Relaxed structures: I41md NbP(101) on R-3c CaCO3(21-34)

4 cells of NbP(101) on 1 of CaCO3(21-34), with [1-1-1] along [01-1-1]; the film is strained by +2.4% and −1.9% in the plane and +0.0% along its normal. The learned potential PET-MAD placed the film on the substrate, for up to three pairs of terminations. DFT then relaxed up to 6 Å on each side of the interface, with the rest of the substrate held and the rest of the film rigid, and the same atoms of each slab alone.

The interface (24 C, 24 Ca, 32 Nb, 72 O and 32 P atoms), relaxed in r2SCAN+rVV10:
184
Lattice="6.2966 0 0 -2.316 12.6335 0 0 0 44.8" pbc="T T F"
O 5.558 1.211 6.611
O 3.095 11.657 7.051
O -0.434 5.554 7.322
C 5.293 0.246 7.362
Ca 4.723 3.158 7.572
O 2.553 2.552 7.779
C 4.794 6.094 7.796
Ca 3.456 9.509 7.866
O 3.789 5.338 7.994
O 4.698 7.37 8.106
O 1.774 7.773 8.411
O 4.814 0.524 8.581
O 1.342 9.907 8.664
Ca 1.597 5.5 8.814
C 2.13 2.404 8.961
Ca 0.555 11.99 9.001
C 1.156 8.702 9.053
O 1.651 1.254 9.349
O -1.481 10.791 9.282
O 5.449 3.271 9.731
O 2.126 3.391 9.795
O 0.519 8.438 10.139
O -0.321 5.361 10.219
C 4.209 10.596 10.382
Ca 5.955 1.086 10.501
C 5.404 4.263 10.546
Ca 4.797 7.344 10.501
O 3.643 9.438 10.545
O 2.721 6.337 10.855
O 1.009 11.522 11.236
O 4.135 11.478 11.311
O 3.877 1.05 11.607
O 4.875 4.126 11.704
Ca 2.798 3.109 11.997
C 2.228 6.231 12.027
Ca 1.659 9.387 11.996
C 1.055 12.563 12.009
O 0.766 1.998 12.365
O 1.73 5.12 12.413
O -0.905 7.198 12.759
O 2.244 7.26 12.807
O -0.392 9.338 13.152
O 0.572 12.46 13.2
C 0.253 1.904 13.546
Ca -0.326 5.062 13.546
C -0.905 8.221 13.546
Ca -1.484 11.379 13.546
O 6.037 0.787 13.94
O 2.757 10.299 13.892
O 0.253 2.927 14.333
O 3.402 2.865 14.285
O 3.915 5.005 14.679
O -1.418 8.127 14.727
Ca 3.981 0.73 15.072
C 3.402 3.888 15.072
Ca 2.823 7.046 15.072
C 2.244 10.205 15.072
O 0.766 5.966 15.418
O 1.73 9.088 15.466
O -0.905 11.166 15.812
O 2.244 11.228 15.86
O 1.924 0.673 16.205
O 2.888 3.794 16.253
Ca 0.832 2.714 16.599
C 0.253 5.872 16.599
Ca -0.326 9.03 16.599
C -0.905 12.189 16.599
O 5.073 1.633 16.945
O -0.26 4.755 16.992
O 3.402 6.833 17.338
O 0.253 6.895 17.386
O 3.915 8.973 17.732
O -1.418 12.095 17.779
C 4.56 1.539 18.125
Ca 3.981 4.698 18.125
C 3.402 7.856 18.125
Ca 2.823 11.014 18.125
O 4.046 0.422 18.519
O 0.766 9.934 18.471
O 1.411 2.5 18.864
O 4.56 2.562 18.912
O 1.925 4.64 19.258
O 2.862 7.764 19.28
C 1.408 3.528 19.648
Ca 1.981 0.299 19.692
C 0.28 9.804 19.655
Ca 0.848 6.663 19.753
O 5.029 5.649 20.041
O -0.278 8.69 19.979
O 3.546 10.964 20.346
O 0.341 10.775 20.493
O 0.881 3.451 20.818
Ca 3.994 8.685 21.045
O -0.066 0.4 21.11
Ca 5.072 2.493 21.143
C 4.421 5.539 21.173
C 3.411 11.84 21.265
O 3.088 1.308 21.513
O 3.826 4.434 21.463
O 1.891 8.436 21.812
O 4.405 6.522 22.001
O 1.18 6.354 22.24
O 2.835 11.569 22.379
C 2.389 1.034 22.557
C 1.323 7.596 22.598
Ca 1.951 4.199 22.859
O -1.35 9.519 22.896
Ca 0.878 10.391 22.856
O -0.135 12.456 22.925
O 1.774 1.954 23.215
O -0.344 4.17 23.421
O 4.776 2.306 23.583
Ca 0.009 0.485 23.683
O 0.826 8.011 23.689
C 4.917 3.545 23.851
Ca -0.762 6.329 24.081
C -1.321 9.36 24.155
O 3.984 4.242 24.459
O 4.507 8.291 24.694
O -0.742 10.282 24.853
P 0.879 3.678 26.325
P 1.849 6.735 26.341
P 2.671 10.082 26.265
P 6.144 0.499 26.441
Nb 3.176 4.657 26.649
Nb 3.977 7.953 26.784
Nb -1.289 11.026 26.776
Nb 2.078 1.559 26.853
Nb 5.329 2.504 27.608
Nb -0.003 5.644 27.578
Nb 1.015 8.766 27.594
Nb 1.946 11.99 27.616
P 4.001 6.171 28.538
P 3.051 3.046 28.567
P -1.288 9.324 28.571
P -0.311 12.47 28.607
P 0.891 7.077 29.448
P 1.877 10.24 29.439
P 5.204 0.777 29.464
P -0.087 3.942 29.452
Nb 1.197 1.844 29.929
Nb 2.19 4.992 29.941
Nb 3.164 8.148 29.93
Nb 4.161 11.306 29.947
Nb 4.354 2.754 30.744
Nb -0.959 5.904 30.732
Nb 0.036 9.062 30.739
Nb 1.036 12.218 30.747
P 1.111 0.134 31.812
P 2.106 3.292 31.812
P 3.101 6.451 31.812
P 4.096 9.609 31.812
P 4.289 1.035 32.62
P 5.284 4.194 32.62
P -0.018 7.352 32.62
P 0.977 10.51 32.62
Nb 0.259 2.101 33.131
Nb 1.254 5.26 33.131
Nb 2.249 8.418 33.131
Nb 3.244 11.576 33.131
Nb 3.449 2.994 33.949
Nb 4.445 6.152 33.949
Nb -0.857 9.311 33.949
Nb 0.138 12.469 33.949
P 0.186 0.394 34.972
P 1.181 3.552 34.972
P 2.177 6.71 34.972
P 3.172 9.869 34.972
P 3.386 1.293 35.865
P 4.381 4.451 35.865
P -0.92 7.61 35.865
P 0.075 10.768 35.865
Nb 5.691 2.343 36.355
Nb 0.389 5.502 36.355
Nb 1.384 8.66 36.355
Nb 2.38 11.819 36.355
Nb 1.458 0.128 36.998
Nb 2.453 3.287 36.998
Nb 3.448 6.445 36.998
Nb 4.444 9.604 36.998
P 5.732 0.568 38.21
P 0.43 3.726 38.21
P 1.425 6.885 38.21
P 2.421 10.043 38.21

The slab of R-3c CaCO3(21-34) alone (24 C, 24 Ca and 72 O atoms), relaxed in r2SCAN+rVV10:
120
Lattice="6.2966 0 0 -2.316 12.6335 0 0 0 32" pbc="T T F"
O 5.558 1.211 6.942
O 3.095 11.657 7.383
C 5.293 0.246 7.694
O -0.434 5.554 7.653
Ca 4.723 3.158 7.903
O 2.553 2.552 8.11
C 4.794 6.094 8.127
Ca 3.456 9.509 8.197
O 3.789 5.338 8.325
O 4.698 7.37 8.437
O 1.774 7.773 8.742
O 4.814 0.524 8.912
O 1.342 9.907 8.995
Ca 1.597 5.5 9.145
C 2.13 2.404 9.292
Ca 0.555 11.99 9.332
C 1.156 8.702 9.385
O -1.481 10.791 9.613
O 1.651 1.254 9.68
O 5.449 3.271 10.062
O 2.126 3.391 10.126
O 0.519 8.438 10.471
O -0.321 5.361 10.55
C 4.209 10.596 10.713
Ca 5.955 1.086 10.832
Ca 4.797 7.344 10.832
C 5.404 4.263 10.877
O 3.643 9.438 10.876
O 2.721 6.337 11.187
O 1.009 11.522 11.567
O 4.135 11.478 11.642
O 3.877 1.05 11.938
O 4.875 4.126 12.036
Ca 2.798 3.109 12.328
Ca 1.659 9.387 12.327
C 1.055 12.563 12.34
C 2.228 6.231 12.358
O 0.766 1.998 12.696
O 1.73 5.12 12.744
O -0.905 7.198 13.09
O 2.244 7.26 13.138
O -0.392 9.338 13.483
O 0.572 12.46 13.531
C 0.253 1.904 13.877
Ca -0.326 5.062 13.877
C -0.905 8.221 13.877
Ca -1.484 11.379 13.877
O 2.757 10.299 14.223
O 6.037 0.787 14.271
O 3.402 2.865 14.616
O 0.253 2.927 14.664
O 3.915 5.005 15.01
O -1.418 8.127 15.058
Ca 3.981 0.73 15.403
C 3.402 3.888 15.403
Ca 2.823 7.046 15.403
C 2.244 10.205 15.403
O 0.766 5.966 15.749
O 1.73 9.088 15.797
O -0.905 11.166 16.143
O 2.244 11.228 16.191
O 1.924 0.673 16.536
O 2.888 3.794 16.584
Ca 0.832 2.714 16.93
C 0.253 5.872 16.93
Ca -0.326 9.03 16.93
C -0.905 12.189 16.93
O 5.073 1.633 17.276
O -0.26 4.755 17.323
O 3.402 6.833 17.669
O 0.253 6.895 17.717
O 3.915 8.973 18.063
O -1.418 12.095 18.111
C 4.56 1.539 18.456
Ca 3.981 4.698 18.456
C 3.402 7.856 18.456
Ca 2.823 11.014 18.456
O 4.046 0.422 18.85
O 0.766 9.934 18.802
O 1.411 2.5 19.196
O 4.56 2.562 19.244
O 1.925 4.64 19.589
O 2.886 7.772 19.625
Ca 1.985 0.348 20.024
C 1.401 3.53 19.98
Ca 0.876 6.67 20.041
C 0.283 9.83 19.985
O 5.075 5.689 20.28
O -0.226 8.715 20.374
O 3.488 10.966 20.669
O 0.307 10.837 20.783
O 0.872 3.448 21.149
C 4.497 5.552 21.42
Ca 4.014 8.742 21.427
O 0.021 0.36 21.476
Ca 5.085 2.406 21.495
C 3.371 11.851 21.585
O 3.956 4.43 21.725
O 3.072 1.306 21.919
O 4.464 6.547 22.241
O 1.961 8.478 22.319
O 1.365 6.333 22.396
O 2.691 11.653 22.642
C 1.363 7.506 22.931
C 2.418 1.03 22.996
Ca 0.771 10.331 23.037
Ca 2.027 4.181 23.14
O -1.406 9.746 23.284
O -0.027 12.448 23.409
O 1.78 1.933 23.643
O 5.139 2.483 23.879
O 0.735 7.763 24.01
Ca 0.082 0.262 24.093
C 5.132 3.727 24.242
O -0.066 4.413 24.262
Ca -1.177 6.562 24.416
O 4.037 4.342 24.544
C 4.326 9.693 24.486
O 4.135 8.547 25.003
O 4.014 10.796 25.048

The strained slab of I41md NbP(101) alone (32 Nb and 32 P atoms), relaxed in r2SCAN+rVV10:
64
Lattice="6.2966 0 0 -2.316 12.6335 0 0 0 25.6" pbc="T T F"
P 6.059 0.49 6.864
P 0.758 3.648 6.864
P 1.753 6.806 6.864
P 2.748 9.965 6.864
Nb 1.957 1.554 7.36
Nb 2.953 4.713 7.36
Nb 3.947 7.87 7.36
Nb -1.354 11.029 7.36
Nb 5.227 2.464 8.114
Nb -0.075 5.623 8.114
Nb 0.921 8.781 8.114
Nb 1.916 11.94 8.114
P 2.961 2.987 9.131
P 3.956 6.145 9.131
P -1.346 9.303 9.131
P -0.351 12.462 9.131
P 5.135 0.748 9.974
P -0.166 3.906 9.974
P 0.829 7.065 9.974
P 1.824 10.223 9.974
Nb 1.123 1.811 10.471
Nb 2.119 4.969 10.471
Nb 3.114 8.127 10.471
Nb 4.109 11.286 10.471
Nb 4.289 2.72 11.28
Nb -1.013 5.878 11.28
Nb -0.018 9.036 11.28
Nb 0.978 12.195 11.28
P 1.051 0.109 12.351
P 2.046 3.268 12.351
P 3.041 6.426 12.351
P 4.036 9.584 12.351
P 4.229 1.01 13.158
P 5.224 4.169 13.158
P -0.078 7.327 13.158
P 0.918 10.486 13.158
Nb 0.199 2.076 13.669
Nb 1.194 5.235 13.669
Nb 2.189 8.393 13.669
Nb 3.184 11.552 13.669
Nb 3.39 2.969 14.487
Nb 4.385 6.127 14.487
Nb -0.917 9.286 14.487
Nb 0.078 12.444 14.487
P 0.126 0.369 15.511
P 1.122 3.527 15.511
P 2.117 6.686 15.511
P 3.112 9.844 15.511
P 3.326 1.268 16.403
P 4.321 4.427 16.403
P -0.98 7.585 16.403
P 0.015 10.743 16.403
Nb 5.631 2.319 16.893
Nb 0.329 5.477 16.893
Nb 1.325 8.635 16.893
Nb 2.32 11.794 16.893
Nb 1.398 0.104 17.537
Nb 2.393 3.262 17.537
Nb 3.389 6.42 17.537
Nb 4.384 9.579 17.537
P 5.672 0.543 18.748
P 0.37 3.702 18.748
P 1.366 6.86 18.748
P 2.361 10.018 18.748

The strained slab of I41md NbP(101) alone (32 Nb and 32 P atoms), relaxed in r2SCAN+rVV10:
64
Lattice="6.2966 0 0 -2.316 12.6335 0 0 0 25.6" pbc="T T F"
P 4.307 0.443 7.081
P 5.302 3.602 7.081
P 0 6.76 7.081
P 0.995 9.918 7.081
P 2.171 2.682 7.86
P 3.167 5.84 7.861
P 4.162 8.999 7.861
P -1.14 12.157 7.861
Nb -0.119 1.605 8.306
Nb 0.876 4.763 8.306
Nb 1.871 7.921 8.306
Nb 2.866 11.08 8.306
Nb 3.001 0.716 9.1
Nb 3.996 3.874 9.1
Nb 4.991 7.032 9.1
Nb -0.311 10.191 9.1
P 5.261 0.156 10.206
P -0.041 3.315 10.206
P 0.955 6.473 10.206
P 1.95 9.631 10.206
P 3.092 2.413 11.042
P 4.087 5.571 11.042
P -1.214 8.729 11.042
P -0.219 11.888 11.042
Nb 0.804 1.346 11.543
Nb 1.799 4.504 11.543
Nb 2.794 7.662 11.543
Nb 3.789 10.821 11.543
Nb 3.927 0.444 12.357
Nb 4.922 3.602 12.357
Nb -0.38 6.76 12.357
Nb 0.615 9.919 12.357
P 0.874 3.046 13.42
P 1.869 6.204 13.42
P 2.865 9.362 13.42
P 3.86 12.521 13.42
P 4.044 2.126 14.236
P 5.039 5.284 14.236
P -0.263 8.443 14.236
P 0.733 11.601 14.236
Nb 1.758 1.069 14.703
Nb 2.753 4.227 14.703
Nb 3.748 7.385 14.703
Nb -1.553 10.544 14.703
Nb 4.848 0.177 15.605
Nb -0.454 3.336 15.605
Nb 0.541 6.494 15.605
Nb 1.536 9.652 15.605
P 1.841 2.776 16.509
P 2.836 5.934 16.509
P 3.831 9.092 16.509
P -1.47 12.251 16.509
P 4.902 1.877 17.599
P -0.4 5.035 17.599
P 0.596 8.194 17.599
P 1.591 11.352 17.599
Nb 2.556 0.84 17.854
Nb 3.551 3.998 17.854
Nb 4.546 7.157 17.854
Nb -0.756 10.315 17.854
Nb 0.655 2.985 18.549
Nb 1.651 6.143 18.549
Nb 2.646 9.302 18.549
Nb 3.641 12.46 18.549
